Relaxed crystal structures

Ba13Sn8Si6As22 (I-42m), relaxed in r2SCAN+rVV10:
{"group": "I-42m", "cell": {"a": 14.488, "c": 13.624}, "sites": [["Ba", "2a", 0, 0, 0], ["Ba", "8i", 0.1675, 0.1675, 0.3259], ["Ba", "16j", 0.1255, 0.367, 0.5845], ["Sn", "16j", 0.0496, 0.2278, 0.8334], ["Si", "4d", 0, 0.5, 0.25], ["Si", "8i", 0.0846, 0.0846, 0.5994], ["As", "4e", 0, 0, 0.2844], ["As", "8g", 0.1868, 0, 0.5], ["As", "8i", 0.1694, 0.1694, 0.9739], ["As", "8i", 0.1791, 0.1791, 0.6982], ["As", "16j", 0.0922, 0.3983, 0.3445]]}

LaIr4Sn3As9 (R3), relaxed in r2SCAN+rVV10:
{"group": "R3", "cell": {"a": 12.363, "c": 7.593}, "sites": [["La", "3a", 0, 0, 0], ["Ir", "3a", 0, 0, 0.5589], ["Ir", "9b", 0.3401, 0.1768, 0.1935], ["Sn", "9b", 0.1678, 0.9846, 0.3675], ["As", "9b", 0.8344, 0.0221, 0.6959], ["As", "9b", 0.0641, 0.7838, 0.1562], ["As", "9b", 0.9367, 0.2137, 0.9035]]}

Re3SnAs6 (Cmce), relaxed in r2SCAN+rVV10:
{"group": "Cmce", "cell": {"a": 12.506, "b": 12.506, "c": 8.846}, "sites": [["Re", "8f", 0, 0.9962, 0.3432], ["Re", "16g", 0.1757, 0.1675, 0.9957], ["Sn", "8f", 0, 0.1745, 0.1749], ["As", "8f", 0, 0.1567, 0.8464], ["As", "16g", 0.1657, 0.0024, 0.1665], ["As", "16g", 0.1239, 0.1258, 0.5002], ["As", "8e", 0.25, 0.25, 0.25]]}

Re3SnAs6 (Cmce), relaxed in r2SCANh:
{"group": "Cmce", "cell": {"a": 12.492, "b": 12.49, "c": 8.834}, "sites": [["Re", "8f", 0, 0.9962, 0.3432], ["Re", "16g", 0.1757, 0.1675, 0.9957], ["Sn", "8f", 0, 0.1743, 0.1747], ["As", "8f", 0, 0.1569, 0.846], ["As", "16g", 0.1658, 0.0023, 0.1666], ["As", "16g", 0.1239, 0.1258, 0.5002], ["As", "8e", 0.25, 0.25, 0.25]]}

Tc3SnAs6 (Cmce), relaxed in r2SCAN+rVV10:
{"group": "Cmce", "cell": {"a": 12.457, "b": 12.462, "c": 8.818}, "sites": [["Tc", "8f", 0, 0.9969, 0.3439], ["Tc", "16g", 0.176, 0.1678, 0.9963], ["Sn", "8f", 0, 0.1752, 0.1755], ["As", "8f", 0, 0.1549, 0.8477], ["As", "16g", 0.1654, 0.0021, 0.1662], ["As", "16g", 0.1238, 0.1259, 0.5003], ["As", "8e", 0.25, 0.25, 0.25]]}

Re3SnSbAs5 (Fmm2), relaxed in r2SCAN+rVV10:
{"group": "Fmm2", "cell": {"a": 12.637, "b": 12.644, "c": 8.938}, "sites": [["Re", "4a", 0, 0, 0.344], ["Re", "4a", 0, 0, 0.6536], ["Re", "16e", 0.171, 0.1742, -0.0055], ["Sn", "8d", 0.182, 0, 0.1772], ["Sb", "8c", 0, 0.181, 0.8143], ["As", "8d", 0.1514, 0, 0.8473], ["As", "8c", 0, 0.148, 0.1467], ["As", "16e", 0.1261, 0.124, 0.4957], ["As", "8b", 0.25, 0.25, 0.2444]]}

Re3SnSbAs5 (Cmce), relaxed in r2SCAN+rVV10:
{"group": "Cmce", "cell": {"a": 12.525, "b": 12.52, "c": 9.138}, "sites": [["Re", "8f", 0, 0.9961, 0.3452], ["Re", "16g", 0.1732, 0.165, 0.9963], ["Sn", "8f", 0, 0.1728, 0.1744], ["As", "8f", 0, 0.1565, 0.8457], ["As", "16g", 0.1643, 0.0019, 0.1663], ["As", "16g", 0.1238, 0.1251, 0.4997], ["Sb", "8e", 0.25, 0.2497, 0.25]]}

Tc6Sn2Sb3As9 (C2), relaxed in r2SCAN+rVV10:
{"group": "I2", "cell": {"a": 8.919, "b": 9.043, "c": 8.917, "beta": 90.01}, "sites": [["Tc", "2a", 0, 0.344, 0], ["Tc", "2a", 0, 0.651, 0], ["Tc", "4c", 0.3434, 0.9877, 0.9975], ["Tc", "4c", 0.9961, 0.9987, 0.3434], ["Sn", "4c", 0.1811, 0.1756, 0.1815], ["Sb", "4c", 0.18, 0.8132, 0.8196], ["Sb", "2b", 0.5, 0.2431, 0], ["As", "2b", 0.5, 0.7431, 0], ["As", "4c", 0.1495, 0.8464, 0.1519], ["As", "4c", 0.1486, 0.1451, 0.8541], ["As", "4c", 0.2496, 0.4978, 0.0023], ["As", "4c", 0.0021, 0.4909, 0.2497]]}

ReTc5Sn2As12 (Cmc21), relaxed in r2SCAN+rVV10:
{"group": "Cmc2_1", "cell": {"a": 12.464, "b": 12.477, "c": 8.819}, "sites": [["Re", "4a", 0, 0.747, 0.3438], ["Tc", "4a", 0, 0.7531, 0.6568], ["Tc", "8b", 0.1761, 0.9179, 0.9967], ["Tc", "8b", 0.1759, 0.5823, 0.0046], ["Sn", "4a", 0, 0.9263, 0.1749], ["Sn", "4a", 0, 0.5755, 0.8256], ["As", "4a", 0, 0.9048, 0.8483], ["As", "4a", 0, 0.5941, 0.1533], ["As", "8b", 0.1654, 0.7524, 0.1663], ["As", "8b", 0.1656, 0.7479, 0.8343], ["As", "8b", 0.1239, 0.8756, 0.5008], ["As", "8b", 0.1237, 0.6241, 0.5002], ["As", "8b", 0.25, -0.0001, 0.2508]]}

ReTc5Sn2As12 (Fmm2), relaxed in r2SCAN+rVV10:
{"group": "Fmm2", "cell": {"a": 12.477, "b": 12.458, "c": 8.81}, "sites": [["Tc", "4a", 0, 0, 0.344], ["Re", "4a", 0, 0, 0.6574], ["Tc", "16e", 0.1676, 0.176, 0.9876], ["Sn", "8d", 0.1778, 0, 0.1707], ["As", "8c", 0, 0.1749, 0.8192], ["As", "8d", 0.153, 0, 0.8432], ["As", "8c", 0, 0.1572, 0.1518], ["As", "16e", 0.1259, 0.1235, 0.4945], ["As", "8b", 0.25, 0.25, 0.2386]]}

ReTc5Sn2As12 (P-42m), relaxed in r2SCAN+rVV10:
{"group": "P-42m", "cell": {"a": 8.823, "c": 8.815}, "sites": [["Tc", "2g", 0, 0, 0.3468], ["Tc", "4i", 0.3468, 0, 0], ["Re", "2h", 0.5, 0.5, 0.1598], ["Tc", "4j", 0.1592, 0.5, 0.5], ["Sn", "4n", 0.1778, 0.1778, 0.178], ["As", "4n", 0.1553, 0.1553, 0.8447], ["As", "4n", 0.3459, 0.3459, 0.347], ["As", "4n", 0.3267, 0.3267, 0.6728], ["As", "4k", 0.2502, 0, 0.5], ["As", "4l", 0.2505, 0.5, 0], ["As", "4m", 0, 0.5, 0.2504]]}
